Relaxed structures: P42/mnm SnO2(110) on P21/m TiS3(10-1)

3 cells of SnO2(110) on 2 of TiS3(10-1), with [1-10] along [010]; the film is strained by +1.3% and −0.7% in the plane and +0.4% along its normal. The learned potential PET-MAD placed the film on the substrate, for up to three pairs of terminations. DFT then relaxed up to 6 Å on each side of the interface, with the rest of the substrate held and the rest of the film rigid, and the same atoms of each slab alone.

The interface (72 O, 60 S, 36 Sn and 20 Ti atoms), relaxed in r2SCAN+rVV10:
188
Lattice="6.8057 0 0 0 9.5479 0 0 0 56" pbc="T T F"
S 0.852 6.166 6.884
S 4.255 6.166 6.884
S 0.847 2.989 7.065
S 4.25 2.989 7.065
S 2.553 8.893 7.204
S 5.955 8.893 7.204
Ti 2.552 4.705 7.733
Ti 5.955 4.705 7.733
Ti 0.85 7.973 8.756
Ti 4.253 7.973 8.756
S 2.553 0.204 9.053
S 5.956 0.204 9.053
S 0.852 3.477 9.061
S 4.255 3.477 9.061
S 2.554 6.388 9.553
S 5.957 6.388 9.553
S 0.851 8.185 11.421
S 4.253 8.185 11.421
S 2.552 1.445 11.808
S 5.955 1.445 11.808
S 0.851 4.786 11.798
S 4.253 4.786 11.798
Ti 2.552 6.562 12.136
Ti 5.955 6.562 12.136
Ti 0.851 0.463 13.339
Ti 4.253 0.463 13.339
S 2.552 2.239 13.676
S 5.955 2.239 13.676
S 0.851 5.58 13.666
S 4.253 5.58 13.666
S 2.552 8.388 14.053
S 5.955 8.388 14.053
S 0.851 0.649 15.986
S 4.253 0.649 15.986
S 2.552 3.457 16.373
S 5.955 3.457 16.373
S 0.851 6.798 16.363
S 4.253 6.798 16.363
Ti 2.552 8.574 16.7
Ti 5.955 8.574 16.7
Ti 0.851 2.474 17.903
Ti 4.253 2.474 17.903
S 2.552 4.25 18.24
S 5.955 4.25 18.24
S 0.851 7.592 18.23
S 4.253 7.592 18.23
S 2.552 0.852 18.617
S 5.955 0.852 18.617
S 0.851 2.661 20.55
S 4.253 2.661 20.55
S 2.552 5.469 20.937
S 5.955 5.469 20.937
S 0.851 8.81 20.927
S 4.253 8.81 20.927
Ti 2.552 1.038 21.264
Ti 5.955 1.038 21.264
Ti 0.851 4.486 22.467
Ti 4.253 4.486 22.467
S 0.851 0.056 22.795
S 4.253 0.056 22.795
S 2.552 6.262 22.805
S 5.955 6.262 22.805
S 2.555 2.856 23.171
S 5.953 2.856 23.171
S 0.853 4.638 25.028
S 4.253 4.665 25.126
S 0.852 1.218 25.548
S 4.255 1.258 25.487
S 5.897 7.502 25.638
S 2.614 7.514 25.653
Ti 2.559 3.029 25.819
Ti 5.949 3.03 25.817
Ti 0.849 6.317 26.88
Ti 4.257 6.358 27.191
S 4.255 2.104 27.35
S 0.851 2.111 27.381
S 2.498 8.084 27.612
S 6.008 8.093 27.59
S 2.486 4.787 27.714
S 6.024 4.787 27.708
O 4.273 6.399 29.522
O 4.284 0.018 29.626
O 4.278 3.178 29.634
O 2.149 1.605 30.794
Sn 4.283 1.597 30.829
O 6.417 1.607 30.793
Sn 4.283 4.79 30.767
O 2.149 7.969 30.77
Sn 4.282 7.981 30.795
O 6.417 7.967 30.761
O 2.162 4.794 30.887
O 6.406 4.794 30.874
Sn 0.878 0.019 30.999
Sn 0.881 3.201 31.006
Sn 0.881 6.376 31.01
O 4.284 0.007 32.234
O 4.284 3.199 32.222
O 4.286 6.387 32.165
O 0.879 0.01 32.998
O 0.879 3.191 33.006
O 0.879 6.393 33.007
Sn 4.284 6.381 34.248
Sn 4.283 0.015 34.271
Sn 0.88 1.606 34.327
O 2.948 1.605 34.299
O 5.618 1.605 34.3
Sn 4.283 3.198 34.26
Sn 0.88 4.79 34.322
O 2.951 4.797 34.283
O 5.615 4.796 34.284
Sn 0.88 7.972 34.332
O 2.951 7.966 34.287
O 5.615 7.966 34.288
O 0.879 0.015 35.595
O 0.879 3.198 35.595
O 0.879 6.38 35.595
O 4.285 0.015 36.348
O 4.285 3.197 36.348
O 4.285 6.38 36.348
Sn 0.883 0.016 37.658
O 2.203 1.614 37.656
Sn 4.286 1.606 37.659
O 6.368 1.601 37.659
Sn 0.883 3.198 37.658
O 2.203 4.797 37.656
Sn 4.286 4.789 37.659
O 6.368 4.783 37.659
Sn 0.883 6.381 37.658
O 2.203 7.979 37.656
Sn 4.286 7.971 37.659
O 6.368 7.966 37.659
O 4.282 0.015 38.969
O 4.282 3.198 38.969
O 4.282 6.38 38.969
O 0.882 0.015 39.721
O 0.882 3.197 39.721
O 0.882 6.38 39.721
Sn 4.286 0.016 41.032
Sn 0.883 1.606 41.032
O 2.965 1.601 41.033
O 5.606 1.614 41.03
Sn 4.286 3.198 41.032
Sn 0.883 4.789 41.032
O 2.965 4.783 41.033
O 5.606 4.797 41.03
Sn 4.286 6.381 41.032
Sn 0.883 7.971 41.032
O 2.965 7.966 41.033
O 5.606 7.979 41.03
O 0.879 0.015 42.342
O 0.879 3.198 42.342
O 0.879 6.38 42.342
O 4.285 0.015 43.095
O 4.285 3.197 43.095
O 4.285 6.38 43.095
Sn 0.88 0.015 44.44
O 2.213 1.606 44.392
Sn 4.283 1.606 44.355
O 6.352 1.606 44.395
Sn 0.88 3.197 44.44
O 2.213 4.789 44.392
Sn 4.283 4.788 44.355
O 6.352 4.788 44.395
Sn 0.88 6.38 44.44
O 2.213 7.972 44.392
Sn 4.283 7.971 44.355
O 6.352 7.971 44.395
O 4.28 0.015 45.677
O 4.28 3.198 45.677
O 4.28 6.38 45.677
O 0.883 0.013 46.49
O 0.883 3.196 46.49
O 0.883 6.378 46.49
Sn 4.284 0.016 47.675
Sn 4.284 3.199 47.675
Sn 4.284 6.381 47.675
Sn 0.881 1.606 47.934
O 3.024 1.607 47.935
O 5.543 1.608 47.929
Sn 0.881 4.789 47.934
O 3.024 4.79 47.935
O 5.543 4.79 47.929
Sn 0.881 7.972 47.934
O 3.024 7.973 47.935
O 5.543 7.973 47.929
O 0.875 0.015 49.11
O 0.875 3.198 49.11
O 0.875 6.381 49.11

The strained slab of P42/mnm SnO2(110) alone (72 O and 36 Sn atoms), relaxed in r2SCAN+rVV10:
108
Lattice="6.8057 0 0 0 9.5479 0 0 0 33.6" pbc="T T F"
O 4.283 0.018 7.037
O 4.283 3.2 7.037
O 4.283 6.383 7.037
O 2.142 1.609 8.229
Sn 4.284 1.609 8.208
O 6.426 1.609 8.228
O 2.143 4.792 8.229
Sn 4.284 4.792 8.208
O 6.426 4.792 8.228
O 2.143 7.974 8.229
Sn 4.284 7.974 8.208
O 6.426 7.974 8.228
Sn 0.881 0.018 8.474
Sn 0.881 3.2 8.474
Sn 0.881 6.383 8.474
O 4.285 0.017 9.659
O 4.285 3.2 9.659
O 4.285 6.383 9.659
O 0.882 0.018 10.464
O 0.882 3.2 10.464
O 0.882 6.383 10.464
Sn 4.285 0.018 11.7
Sn 4.285 3.201 11.701
Sn 4.285 6.383 11.701
Sn 0.882 1.609 11.79
O 2.949 1.61 11.753
O 5.621 1.61 11.752
Sn 0.882 4.792 11.79
O 2.949 4.792 11.753
O 5.621 4.792 11.752
Sn 0.882 7.974 11.79
O 2.949 7.975 11.753
O 5.621 7.975 11.752
O 0.882 0.018 13.051
O 0.882 3.2 13.051
O 0.882 6.383 13.051
O 4.288 0.017 13.803
O 4.288 3.2 13.803
O 4.288 6.382 13.803
Sn 0.885 0.018 15.114
O 2.205 1.617 15.111
Sn 4.288 1.609 15.114
O 6.37 1.603 15.115
Sn 0.885 3.201 15.114
O 2.205 4.799 15.111
Sn 4.288 4.791 15.114
O 6.37 4.786 15.115
Sn 0.885 6.384 15.114
O 2.205 7.982 15.111
Sn 4.288 7.974 15.114
O 6.37 7.968 15.115
O 4.285 0.018 16.424
O 4.285 3.2 16.424
O 4.285 6.383 16.424
O 0.885 0.017 17.176
O 0.885 3.2 17.176
O 0.885 6.382 17.176
Sn 4.288 0.018 18.487
Sn 0.886 1.609 18.488
O 2.967 1.603 18.488
O 5.608 1.617 18.485
Sn 4.288 3.201 18.487
Sn 0.886 4.791 18.488
O 2.967 4.786 18.488
O 5.608 4.799 18.485
Sn 4.288 6.384 18.487
Sn 0.886 7.974 18.488
O 2.967 7.968 18.488
O 5.608 7.982 18.485
O 0.882 0.018 19.797
O 0.882 3.2 19.797
O 0.882 6.383 19.797
O 4.288 0.017 20.55
O 4.288 3.2 20.55
O 4.288 6.382 20.55
O 2.216 1.609 21.847
Sn 4.285 1.608 21.811
O 2.216 4.792 21.847
Sn 4.285 4.791 21.811
O 2.216 7.974 21.847
Sn 4.285 7.973 21.811
Sn 0.882 0.017 21.895
O 6.354 1.608 21.85
Sn 0.882 3.2 21.895
O 6.354 4.791 21.85
Sn 0.882 6.382 21.895
O 6.354 7.973 21.85
O 4.282 0.018 23.133
O 4.282 3.2 23.133
O 4.282 6.383 23.133
O 0.885 0.016 23.945
O 0.885 3.198 23.945
O 0.885 6.381 23.945
Sn 4.286 0.019 25.13
Sn 4.286 3.201 25.13
Sn 4.286 6.384 25.13
Sn 0.883 1.609 25.39
O 3.026 1.61 25.391
O 5.545 1.61 25.384
Sn 0.883 4.792 25.39
O 3.026 4.792 25.391
O 5.545 4.793 25.384
Sn 0.883 7.974 25.39
O 3.026 7.975 25.391
O 5.545 7.975 25.384
O 0.878 0.018 26.565
O 0.878 3.201 26.565
O 0.878 6.383 26.565
